Relaxed structures from a DFT study of CH3NH adsorbed on Mo(111)

They can include metastable forms and reference structures, such as a clean host or a free molecule. Learned potentials proposed many of the starting structures, and made any amorphous part.

A slab (CH4Mo84N), relaxed in rev-vdW-DF2 with the first 42 atoms held:
90
Lattice="11.7814 0 0 -5.8907 10.203 0 0 0 27.5" pbc="T T F"
Mo 9.257 0.486 6
Mo 1.683 1.943 6
Mo 5.891 3.401 6
Mo -1.683 4.859 6
Mo 2.525 6.316 6
Mo 6.732 7.774 6
Mo -0.841 9.231 6
Mo 6.732 0.972 6.909
Mo -0.841 2.429 6.909
Mo 3.366 3.887 6.909
Mo 7.574 5.344 6.909
Mo 0 6.802 6.909
Mo 4.208 8.26 6.909
Mo -3.366 9.717 6.909
Mo 0 0 7.818
Mo 4.208 1.458 7.818
Mo 8.415 2.915 7.818
Mo 0.842 4.373 7.818
Mo 5.049 5.83 7.818
Mo -2.525 7.288 7.818
Mo 1.683 8.745 7.818
Mo 9.257 0.486 8.727
Mo 1.683 1.943 8.727
Mo 5.891 3.401 8.727
Mo -1.683 4.859 8.727
Mo 2.525 6.316 8.727
Mo 6.732 7.774 8.727
Mo -0.841 9.231 8.727
Mo 6.732 0.972 9.636
Mo -0.841 2.429 9.636
Mo 3.366 3.887 9.636
Mo 7.574 5.344 9.636
Mo 0 6.802 9.636
Mo 4.208 8.26 9.636
Mo -3.366 9.717 9.636
Mo 0 0 10.545
Mo 4.208 1.458 10.545
Mo 8.415 2.915 10.545
Mo 0.842 4.373 10.545
Mo 5.049 5.83 10.545
Mo -2.525 7.288 10.545
Mo 1.683 8.745 10.545
Mo 9.256 0.487 11.466
Mo 1.684 1.946 11.465
Mo 5.896 3.401 11.467
Mo -1.685 4.859 11.465
Mo 2.526 6.317 11.462
Mo 6.735 7.773 11.466
Mo -0.843 9.23 11.467
Mo 6.732 0.969 12.395
Mo -0.843 2.427 12.399
Mo 3.369 3.891 12.399
Mo 7.584 5.34 12.363
Mo -0.007 6.798 12.395
Mo 4.207 8.248 12.398
Mo -3.368 9.71 12.396
Mo 4.196 1.461 13.291
Mo 8.412 2.929 13.303
Mo 0.839 4.372 13.29
Mo 5.064 5.829 13.294
Mo -2.539 7.271 13.303
Mo 1.679 8.747 13.286
Mo 5.88 10.201 13.293
Mo 9.245 0.492 14.289
Mo 1.676 1.947 14.284
Mo 5.891 3.413 14.255
Mo -1.706 4.861 14.298
Mo 2.507 6.319 14.275
Mo 6.725 7.751 14.263
Mo -0.857 9.226 14.289
Mo 6.715 0.979 15.019
Mo -0.84 2.432 15.026
Mo 3.382 3.909 15.026
Mo -0.01 6.8 15.022
Mo 4.205 8.231 15.023
Mo -3.386 9.71 15.019
Mo 7.554 5.337 15.102
Mo 11.771 0.002 15.736
Mo 4.202 1.449 15.735
Mo 0.84 4.374 15.74
Mo 1.674 8.741 15.735
Mo 8.441 2.84 15.759
Mo 5.029 5.833 15.813
Mo -2.479 7.347 15.768
N 6.692 5.376 17.121
H 6.54 4.443 17.523
H 7.354 7.287 17.734
C 7.23 6.274 18.159
H 8.207 5.922 18.536
H 6.543 6.365 19.019

A slab (CH4Mo84N), relaxed in rev-vdW-DF2 with the first 42 atoms held:
90
Lattice="11.7814 0 0 -5.8907 10.203 0 0 0 27.5" pbc="T T F"
Mo 9.257 0.486 6
Mo 1.683 1.943 6
Mo 5.891 3.401 6
Mo -1.683 4.859 6
Mo 2.525 6.316 6
Mo 6.732 7.774 6
Mo -0.841 9.231 6
Mo 6.732 0.972 6.909
Mo -0.841 2.429 6.909
Mo 3.366 3.887 6.909
Mo 7.574 5.344 6.909
Mo 0 6.802 6.909
Mo 4.208 8.26 6.909
Mo -3.366 9.717 6.909
Mo 0 0 7.818
Mo 4.208 1.458 7.818
Mo 8.415 2.915 7.818
Mo 0.842 4.373 7.818
Mo 5.049 5.83 7.818
Mo -2.525 7.288 7.818
Mo 1.683 8.745 7.818
Mo 9.257 0.486 8.727
Mo 1.683 1.943 8.727
Mo 5.891 3.401 8.727
Mo -1.683 4.859 8.727
Mo 2.525 6.316 8.727
Mo 6.732 7.774 8.727
Mo -0.841 9.231 8.727
Mo 6.732 0.972 9.636
Mo -0.841 2.429 9.636
Mo 3.366 3.887 9.636
Mo 7.574 5.344 9.636
Mo 0 6.802 9.636
Mo 4.208 8.26 9.636
Mo -3.366 9.717 9.636
Mo 0 0 10.545
Mo 4.208 1.458 10.545
Mo 8.415 2.915 10.545
Mo 0.842 4.373 10.545
Mo 5.049 5.83 10.545
Mo -2.525 7.288 10.545
Mo 1.683 8.745 10.545
Mo 9.256 0.487 11.467
Mo 1.684 1.945 11.465
Mo 5.895 3.401 11.468
Mo -1.685 4.859 11.465
Mo 2.526 6.317 11.462
Mo 6.736 7.772 11.465
Mo -0.842 9.23 11.468
Mo 6.732 0.969 12.397
Mo -0.844 2.425 12.399
Mo 3.37 3.889 12.4
Mo 7.583 5.335 12.363
Mo -0.007 6.797 12.395
Mo 4.206 8.247 12.397
Mo -3.367 9.711 12.394
Mo 4.197 1.46 13.291
Mo 8.409 2.93 13.302
Mo 0.838 4.369 13.29
Mo 5.062 5.824 13.294
Mo -2.536 7.27 13.303
Mo 1.68 8.745 13.286
Mo 5.88 10.201 13.293
Mo 6.725 7.757 14.247
Mo 9.246 0.491 14.289
Mo 1.675 1.943 14.284
Mo 5.894 3.417 14.27
Mo -1.707 4.856 14.298
Mo 2.506 6.314 14.275
Mo -0.857 9.224 14.291
Mo 6.716 0.975 15.018
Mo -0.843 2.43 15.027
Mo 3.378 3.905 15.026
Mo -0.008 6.796 15.022
Mo 4.208 8.227 15.022
Mo -3.387 9.708 15.019
Mo 7.556 5.347 15.101
Mo 4.198 1.444 15.736
Mo 0.84 4.371 15.741
Mo 1.676 8.74 15.735
Mo 5.88 10.198 15.736
Mo 8.439 2.83 15.766
Mo 5.029 5.829 15.813
Mo -2.481 7.336 15.76
N 6.748 5.659 17.119
H 6.942 6.591 17.509
H 6.659 3.649 17.761
C 6.918 4.641 18.171
H 7.956 4.611 18.547
H 6.247 4.824 19.029

A slab (CH4Mo84N), relaxed in rev-vdW-DF2 with the first 42 atoms held:
90
Lattice="11.7814 0 0 -5.8907 10.203 0 0 0 27.5" pbc="T T F"
Mo 9.257 0.486 6
Mo 1.683 1.943 6
Mo 5.891 3.401 6
Mo -1.683 4.859 6
Mo 2.525 6.316 6
Mo 6.732 7.774 6
Mo -0.841 9.231 6
Mo 6.732 0.972 6.909
Mo -0.841 2.429 6.909
Mo 3.366 3.887 6.909
Mo 7.574 5.344 6.909
Mo 0 6.802 6.909
Mo 4.208 8.26 6.909
Mo -3.366 9.717 6.909
Mo 0 0 7.818
Mo 4.208 1.458 7.818
Mo 8.415 2.915 7.818
Mo 0.842 4.373 7.818
Mo 5.049 5.83 7.818
Mo -2.525 7.288 7.818
Mo 1.683 8.745 7.818
Mo 9.257 0.486 8.727
Mo 1.683 1.943 8.727
Mo 5.891 3.401 8.727
Mo -1.683 4.859 8.727
Mo 2.525 6.316 8.727
Mo 6.732 7.774 8.727
Mo -0.841 9.231 8.727
Mo 6.732 0.972 9.636
Mo -0.841 2.429 9.636
Mo 3.366 3.887 9.636
Mo 7.574 5.344 9.636
Mo 0 6.802 9.636
Mo 4.208 8.26 9.636
Mo -3.366 9.717 9.636
Mo 0 0 10.545
Mo 4.208 1.458 10.545
Mo 8.415 2.915 10.545
Mo 0.842 4.373 10.545
Mo 5.049 5.83 10.545
Mo -2.525 7.288 10.545
Mo 1.683 8.745 10.545
Mo 9.256 0.487 11.466
Mo 1.684 1.946 11.465
Mo 5.896 3.401 11.466
Mo -1.685 4.859 11.465
Mo 2.525 6.317 11.462
Mo 6.735 7.773 11.466
Mo -0.843 9.23 11.467
Mo 6.732 0.969 12.395
Mo -0.843 2.426 12.399
Mo 3.369 3.891 12.398
Mo 7.584 5.34 12.363
Mo -0.008 6.797 12.395
Mo 4.207 8.248 12.398
Mo -3.368 9.71 12.396
Mo 4.196 1.461 13.291
Mo 8.412 2.929 13.303
Mo 0.839 4.372 13.29
Mo 5.064 5.829 13.293
Mo -2.54 7.271 13.303
Mo 1.679 8.747 13.286
Mo 5.88 10.201 13.293
Mo 9.245 0.492 14.289
Mo 1.676 1.946 14.285
Mo 5.891 3.413 14.254
Mo -1.706 4.86 14.298
Mo 2.507 6.318 14.275
Mo 6.725 7.75 14.264
Mo -0.858 9.225 14.289
Mo 6.715 0.979 15.019
Mo -0.841 2.432 15.026
Mo 3.381 3.909 15.026
Mo -0.01 6.8 15.022
Mo 4.205 8.231 15.023
Mo -3.387 9.71 15.019
Mo 7.553 5.336 15.102
Mo 11.77 0.002 15.736
Mo 4.201 1.449 15.736
Mo 0.84 4.374 15.74
Mo 1.674 8.741 15.735
Mo 8.441 2.84 15.759
Mo 5.028 5.832 15.813
Mo -2.479 7.346 15.768
N 6.688 5.366 17.121
H 6.53 4.431 17.517
H 7.36 7.27 17.743
C 7.224 6.257 18.165
H 8.194 5.897 18.551
H 6.529 6.354 19.018

A slab (CH4Mo84N), relaxed in rev-vdW-DF2 with the first 42 atoms held:
90
Lattice="11.7814 0 0 -5.8907 10.203 0 0 0 27.5" pbc="T T F"
Mo 9.257 0.486 6
Mo 1.683 1.943 6
Mo 5.891 3.401 6
Mo -1.683 4.859 6
Mo 2.525 6.316 6
Mo 6.732 7.774 6
Mo -0.841 9.231 6
Mo 6.732 0.972 6.909
Mo -0.841 2.429 6.909
Mo 3.366 3.887 6.909
Mo 7.574 5.344 6.909
Mo 0 6.802 6.909
Mo 4.208 8.26 6.909
Mo -3.366 9.717 6.909
Mo 0 0 7.818
Mo 4.208 1.458 7.818
Mo 8.415 2.915 7.818
Mo 0.842 4.373 7.818
Mo 5.049 5.83 7.818
Mo -2.525 7.288 7.818
Mo 1.683 8.745 7.818
Mo 9.257 0.486 8.727
Mo 1.683 1.943 8.727
Mo 5.891 3.401 8.727
Mo -1.683 4.859 8.727
Mo 2.525 6.316 8.727
Mo 6.732 7.774 8.727
Mo -0.841 9.231 8.727
Mo 6.732 0.972 9.636
Mo -0.841 2.429 9.636
Mo 3.366 3.887 9.636
Mo 7.574 5.344 9.636
Mo 0 6.802 9.636
Mo 4.208 8.26 9.636
Mo -3.366 9.717 9.636
Mo 0 0 10.545
Mo 4.208 1.458 10.545
Mo 8.415 2.915 10.545
Mo 0.842 4.373 10.545
Mo 5.049 5.83 10.545
Mo -2.525 7.288 10.545
Mo 1.683 8.745 10.545
Mo 9.254 0.491 11.464
Mo 1.685 1.944 11.466
Mo 5.892 3.401 11.467
Mo -1.682 4.858 11.467
Mo 2.523 6.318 11.463
Mo 6.731 7.774 11.465
Mo -0.843 9.234 11.466
Mo 6.722 0.978 12.362
Mo -0.845 2.426 12.394
Mo 3.367 3.877 12.397
Mo 7.57 5.338 12.399
Mo 0.004 6.803 12.401
Mo 4.199 8.254 12.397
Mo -3.366 9.714 12.398
Mo 4.221 1.456 13.303
Mo 8.397 2.907 13.303
Mo 0.835 4.37 13.287
Mo 5.043 5.833 13.291
Mo -2.525 7.282 13.292
Mo 1.669 8.762 13.291
Mo 5.885 10.195 13.291
Mo 9.234 0.481 14.246
Mo 1.684 1.938 14.29
Mo 5.887 3.384 14.3
Mo -1.696 4.849 14.288
Mo 2.517 6.306 14.276
Mo 6.723 7.773 14.287
Mo -0.831 9.242 14.27
Mo -0.852 2.411 15.016
Mo 3.359 3.884 15.024
Mo 7.561 5.346 15.025
Mo 0.014 6.817 15.024
Mo 4.169 8.264 15.026
Mo -3.363 9.704 15.021
Mo 6.735 0.96 15.1
Mo 11.773 0.002 15.736
Mo 0.832 4.367 15.736
Mo 5.035 5.831 15.739
Mo -2.537 7.279 15.737
Mo 4.117 1.473 15.768
Mo 8.449 2.975 15.759
Mo 1.678 8.737 15.811
N 7.165 0.215 17.12
H 8.062 0.537 17.505
H -0.7 10.045 17.772
C 6.139 0.239 18.177
H 5.964 1.263 18.553
H 0.528 9.805 19.034
